Relaxed surfaces of Li2Ti4N5 (C2/m)

Miller indices refer to the conventional cell with roughly a = 5.2 Å, b = 9.0 Å, c = 5.2 Å, beta = 109.5°. A slab's termination, or an adsorbate's site, needn't be the most stable one. Unless it was free, the lattice is the bulk crystal's, which may come from another functional.

A (131) slab (10 Li, 25 N and 20 Ti atoms), relaxed in r2SCAN:
55
Lattice="6.7303 0 0 2.5494 7.9098 0 0 0 23.5112" pbc="T T F"
N 3.624 1.042 7.299
N 4.818 4.973 7.339
Ti 5.269 7.123 7.396
Li 1.455 1.657 7.512
N 6.102 2.441 7.54
Ti 5.506 0.302 7.596
Ti 4.215 2.914 7.638
Ti 6.59 4.529 7.572
Li 2.883 5.711 7.586
N 7.298 6.369 7.558
N 3.424 7.653 7.567
N 5.641 0.343 9.504
Ti 6.208 2.419 9.502
N 6.936 4.315 9.497
N 4.182 2.998 9.597
Li 4.739 4.973 9.608
Ti 3.357 7.726 9.587
Li 3.595 1.045 9.668
N 2.734 5.665 9.699
Ti 7.577 6.236 9.688
N 1.394 1.737 9.787
Ti 2.16 3.602 9.755
Ti 2.841 5.709 11.632
N 3.64 7.559 11.64
Li 5.621 0.319 11.72
Ti 4.185 3.091 11.693
N 2.306 3.628 11.692
N 3.578 1.019 11.819
Ti 1.699 1.557 11.818
Li 6.993 4.328 11.791
N 7.582 6.279 11.756
N 4.793 4.999 11.871
Ti 5.592 6.848 11.88
N 4.49 2.91 13.724
Ti 3.724 1.046 13.756
Li 2.289 3.602 13.843
Ti 7.586 6.321 13.823
N 5.7 6.892 13.813
N 1.702 1.649 13.914
Ti 5.076 4.831 13.925
Li 3.694 7.585 13.904
N 5.678 0.333 14.014
Ti 6.406 2.229 14.009
N 6.973 4.305 14.007
Ti 6.024 0.119 15.939
Ti 1.668 1.734 15.873
Ti 7.108 4.345 15.915
N 5.009 4.904 15.944
Li 5.55 6.847 15.925
N 6.512 2.207 15.971
Li 4.429 2.991 15.999
N 7.866 6.189 15.953
Ti 3.165 5.435 16.115
N 2.26 3.606 16.212
N 3.615 7.584 16.173

A (110) slab (6 Li, 15 N and 12 Ti atoms), relaxed in r2SCAN:
33
Lattice="5.1294 0 0 -0.7542 5.1142 0 0 0 26.7527" pbc="T T F"
Ti 3.078 2.822 7.535
N -0.576 3.921 7.709
Li 1.971 0.125 8.114
N 3.834 1.37 8.328
Ti 0.394 2.531 8.841
N 2.124 3.693 8.997
Ti 3.834 4.88 9.216
N 1.039 0.898 9.838
Li 2.984 2.23 10.207
N -0.325 3.324 10.464
Ti 1.201 4.467 10.769
Ti 0.536 1.779 11.68
N 2.084 2.922 11.973
Li 3.904 4.032 12.267
N 1.441 0.215 12.56
Ti 3.037 1.391 13.169
N -0.377 2.557 13.376
Ti 1.338 3.723 13.583
N 2.935 4.9 14.193
Li 0.471 1.082 14.486
N 2.291 2.192 14.78
Ti 3.839 3.335 15.073
Ti 3.175 0.647 15.984
N 4.7 1.79 16.289
Li 1.391 2.884 16.546
N 3.336 4.216 16.914
Ti 0.541 0.234 17.537
N 2.252 1.422 17.756
Ti 3.981 2.583 17.912
N 0.542 3.744 18.424
Li 2.404 4.989 18.639
N 4.952 1.193 19.044
Ti 1.298 2.293 19.218
